Relaxed structures from a DFT study of the aqueous cleavage of the Ge-Si bond of Ge(SiH3)2(OH)-SiH3 (a cluster model of SiGe) by HF; 3 further explicit waters

They can include metastable forms and fragments. Learned potentials proposed many of the starting structures.

The reactants' complex (1 F, 1 Ge, 17 H, 4 O and 3 Si atoms, singlet), relaxed in B3LYP-D4 in a continuum of water:
26
pbc="F F F"
O 0.824 -1.008 -0.514
Ge 1.084 0.85 -0.546
Si 0.91 1.443 -2.868
Si 3.287 1.09 0.372
Si -0.661 1.807 0.802
F 0.988 -2.155 1.556
O -3.135 -1.489 0.648
O -1.552 -1.582 -1.557
O -1.384 -1.585 2.752
H -0.058 -1.253 -0.923
H -0.44 1.08 -3.37
H 1.112 2.908 -3.008
H 1.94 0.721 -3.657
H 4.263 0.347 -0.465
H 3.317 0.559 1.758
H 3.636 2.532 0.384
H -0.55 1.326 2.203
H -0.522 3.286 0.778
H -1.986 1.428 0.252
H 0.923 -1.636 0.631
H -3.704 -2.268 0.739
H -2.523 -1.523 1.427
H -1.811 -0.847 -2.134
H -2.174 -1.541 -0.783
H -0.5 -1.784 2.369
H -1.288 -0.707 3.154

The products' complex (1 F, 1 Ge, 17 H, 4 O and 3 Si atoms, singlet), relaxed in B3LYP-D4 in a continuum of water:
26
pbc="F F F"
O -0.406 2.042 -0.717
Ge -1.546 0.973 0.193
Si -2.647 -0.357 -1.483
Si -0.57 0.193 2.255
Si 0.15 -3.118 -0.105
F -2.821 2.151 0.743
O 1.688 2.868 0.794
O 2.969 0.528 0.129
O 1.421 0.521 -2.159
H 0.708 1.06 -1.741
H -3.313 0.565 -2.434
H -3.643 -1.237 -0.827
H -1.623 -1.169 -2.183
H -1.547 -0.69 2.935
H 0.669 -0.557 1.94
H -0.26 1.372 3.1
H -0.261 -4.15 -1.088
H -1.062 -2.458 0.444
H 0.906 -3.75 1.003
H 2.657 -0.192 0.699
H 2.214 2.038 0.676
H 0.298 2.428 -0.129
H 1.551 2.957 1.749
H 2.456 0.425 -0.71
H 0.995 -2.099 -0.772
H 1.016 -0.347 -2.309
